Relaxed structures: P-3m1 SnS2(0001) on P-3m1 CaMg2Bi2(0001)

7 cells of SnS2(0001) on 4 of CaMg2Bi2(0001), with [1-540] along [11-20]; the film is strained by −2.3% and −2.3% in the plane and +2.8% along its normal. The learned potential PET-MAD placed the film on the substrate, for up to three pairs of terminations. DFT then relaxed up to 6 Å on each side of the interface, with the rest of the substrate held and the rest of the film rigid, and the same atoms of each slab alone.

The interface (24 Bi, 12 Ca, 24 Mg, 56 S and 28 Sn atoms), relaxed in r2SCAN+rVV10:
144
Lattice="9.4682 0 0 -4.7341 8.1997 0 0 0 57.6" pbc="T T F"
Mg 2.366 1.37 6.678
Mg 7.1 1.37 6.678
Mg -0.001 5.47 6.678
Mg 4.733 5.47 6.678
Bi 0.001 2.736 7.297
Bi 4.735 2.736 7.297
Bi -2.366 6.836 7.297
Bi 2.368 6.836 7.297
Ca 0.005 0.002 9.266
Ca 4.739 0.002 9.266
Ca -2.362 4.101 9.266
Ca 2.372 4.101 9.266
Bi 2.367 1.367 11.126
Bi 7.101 1.367 11.126
Bi 0 5.466 11.126
Bi 4.734 5.466 11.126
Mg 0 2.733 12.119
Mg 4.734 2.733 12.119
Mg -2.367 6.833 12.119
Mg 2.367 6.833 12.119
Mg 2.367 1.367 14.088
Mg 7.101 1.367 14.088
Mg 0 5.466 14.088
Mg 4.734 5.466 14.088
Bi 0 2.733 15.081
Bi 4.734 2.733 15.081
Bi -2.367 6.833 15.081
Bi 2.367 6.833 15.081
Ca 0 0 16.929
Ca 4.734 0 16.929
Ca -2.367 4.1 16.929
Ca 2.367 4.1 16.929
Bi 2.367 1.367 18.776
Bi 7.101 1.367 18.776
Bi 0 5.466 18.776
Bi 4.734 5.466 18.776
Mg 0 2.733 19.769
Mg 4.734 2.733 19.769
Mg -2.367 6.833 19.769
Mg 2.367 6.833 19.769
Mg 2.367 1.367 21.738
Mg 7.101 1.367 21.738
Mg 0 5.466 21.738
Mg 4.734 5.466 21.738
Bi 0.001 2.731 22.712
Bi 4.737 2.729 22.713
Bi -2.365 6.837 22.712
Bi 2.363 6.832 22.712
Ca 4.737 0 24.625
Ca -2.362 4.112 24.585
Ca 2.376 4.086 24.591
Ca 4.717 8.19 24.587
Bi 2.303 1.361 26.382
Bi 7.13 1.419 26.394
Bi 0.025 5.421 26.38
Bi 4.728 5.455 26.393
Mg -2.32 6.813 27.319
Mg 2.349 6.88 27.349
Mg 4.699 2.676 27.353
Mg 0.013 2.728 27.663
S 0.536 0.835 29.754
S 4.005 2.075 29.8
S 7.309 3.189 29.78
S 1.234 4.295 29.772
S -1.563 6.679 29.788
S 1.936 7.748 29.778
S 4.609 5.494 29.925
Sn 4.603 0.033 31.265
Sn 8.007 1.215 31.274
Sn 1.877 2.398 31.306
Sn -0.811 4.69 31.307
Sn -3.536 7.056 31.436
Sn 5.287 3.573 31.451
Sn 2.596 5.883 31.453
S 2.609 0.489 32.787
S 5.986 1.533 32.783
S -0.138 2.758 32.806
S 0.471 6.282 32.797
S 3.223 3.885 32.897
S -2.789 5.112 32.894
S 3.896 7.522 32.887
S 0.564 0.819 35.919
S 3.946 1.99 35.919
S 7.327 3.162 35.919
S 1.24 4.333 35.919
S 4.622 5.505 35.919
S -1.465 6.676 35.919
S 1.917 7.847 35.919
Sn 4.621 0.04 37.415
Sn 8.002 1.211 37.415
Sn 1.915 2.383 37.415
Sn 5.297 3.554 37.415
Sn -0.79 4.726 37.415
Sn 2.592 5.897 37.415
Sn -3.495 7.068 37.415
S 2.59 0.431 38.911
S 5.971 1.603 38.911
S -0.115 2.774 38.911
S 3.266 3.945 38.911
S -2.821 5.117 38.911
S 0.561 6.288 38.911
S 3.943 7.46 38.911
S 0.564 0.819 42.012
S 3.946 1.99 42.012
S 7.327 3.162 42.012
S 1.24 4.333 42.012
S 4.622 5.505 42.012
S -1.465 6.676 42.012
S 1.917 7.847 42.012
Sn 4.621 0.04 43.509
Sn 8.002 1.211 43.509
Sn 1.915 2.383 43.509
Sn 5.297 3.554 43.509
Sn -0.79 4.726 43.509
Sn 2.592 5.897 43.509
Sn -3.495 7.068 43.509
S 2.59 0.431 45.005
S 5.971 1.603 45.005
S -0.115 2.774 45.005
S 3.266 3.945 45.005
S -2.821 5.117 45.005
S 0.561 6.288 45.005
S 3.943 7.46 45.005
S 0.568 0.826 48.055
S 3.949 1.997 48.055
S 7.331 3.169 48.055
S 1.244 4.34 48.055
S 4.626 5.512 48.055
S -1.461 6.683 48.055
S 1.92 7.854 48.055
Sn 4.628 0.047 49.549
Sn 8.009 1.219 49.549
Sn 1.922 2.39 49.549
Sn 5.304 3.561 49.549
Sn -0.783 4.733 49.549
Sn 2.599 5.904 49.549
Sn -3.488 7.076 49.549
S 2.597 0.438 51.044
S 5.979 1.609 51.044
S -0.108 2.781 51.044
S 3.274 3.952 51.044
S -2.813 5.124 51.044
S 0.568 6.295 51.044
S 3.95 7.466 51.044

The strained slab of P-3m1 SnS2(0001) alone (56 S and 28 Sn atoms), relaxed in r2SCAN+rVV10:
84
Lattice="9.4682 0 0 -4.7341 8.1997 0 0 0 34.56" pbc="T T F"
S 0.53 0.823 6.698
S 3.911 1.994 6.698
S 7.293 3.165 6.698
S 1.206 4.337 6.698
S 4.588 5.508 6.698
S -1.499 6.68 6.698
S 1.883 7.851 6.698
Sn 4.589 0.043 8.192
Sn 7.97 1.214 8.192
Sn 1.884 2.386 8.192
Sn 5.265 3.557 8.192
Sn -0.821 4.728 8.192
Sn 2.56 5.9 8.192
Sn -3.527 7.071 8.192
S 2.559 0.432 9.687
S 5.941 1.604 9.687
S -0.146 2.775 9.687
S 3.235 3.946 9.687
S -2.851 5.118 9.687
S 0.53 6.289 9.687
S 3.912 7.461 9.687
S 0.525 0.823 12.736
S 3.906 1.995 12.736
S 7.288 3.166 12.736
S 1.201 4.338 12.736
S 4.583 5.509 12.736
S -1.504 6.68 12.736
S 1.877 7.852 12.736
Sn 4.582 0.044 14.233
Sn 7.963 1.216 14.233
Sn 1.876 2.387 14.233
Sn 5.258 3.559 14.233
Sn -0.829 4.73 14.233
Sn 2.553 5.901 14.233
Sn -3.534 7.073 14.233
S 2.551 0.435 15.729
S 5.932 1.607 15.729
S -0.154 2.778 15.729
S 3.227 3.95 15.729
S -2.86 5.121 15.729
S 0.522 6.293 15.729
S 3.903 7.464 15.729
S 0.525 0.823 18.829
S 3.906 1.995 18.829
S 7.288 3.166 18.829
S 1.201 4.338 18.829
S 4.583 5.509 18.829
S -1.504 6.68 18.829
S 1.877 7.852 18.829
Sn 4.582 0.044 20.326
Sn 7.963 1.216 20.326
Sn 1.876 2.387 20.326
Sn 5.258 3.559 20.326
Sn -0.829 4.73 20.326
Sn 2.553 5.901 20.326
Sn -3.534 7.073 20.326
S 2.551 0.435 21.822
S 5.932 1.607 21.822
S -0.154 2.778 21.822
S 3.227 3.95 21.822
S -2.86 5.121 21.822
S 0.522 6.293 21.822
S 3.903 7.464 21.822
S 0.529 0.83 24.873
S 3.91 2.002 24.873
S 7.292 3.173 24.873
S 1.205 4.345 24.873
S 4.587 5.516 24.873
S -1.5 6.687 24.873
S 1.881 7.859 24.873
Sn 4.588 0.051 26.366
Sn 7.97 1.223 26.366
Sn 1.883 2.394 26.366
Sn 5.265 3.566 26.366
Sn -0.822 4.737 26.366
Sn 2.56 5.908 26.366
Sn -3.527 7.08 26.366
S 2.558 0.442 27.862
S 5.94 1.614 27.862
S -0.147 2.785 27.862
S 3.235 3.956 27.862
S -2.852 5.128 27.862
S 0.529 6.299 27.862
S 3.911 7.471 27.862
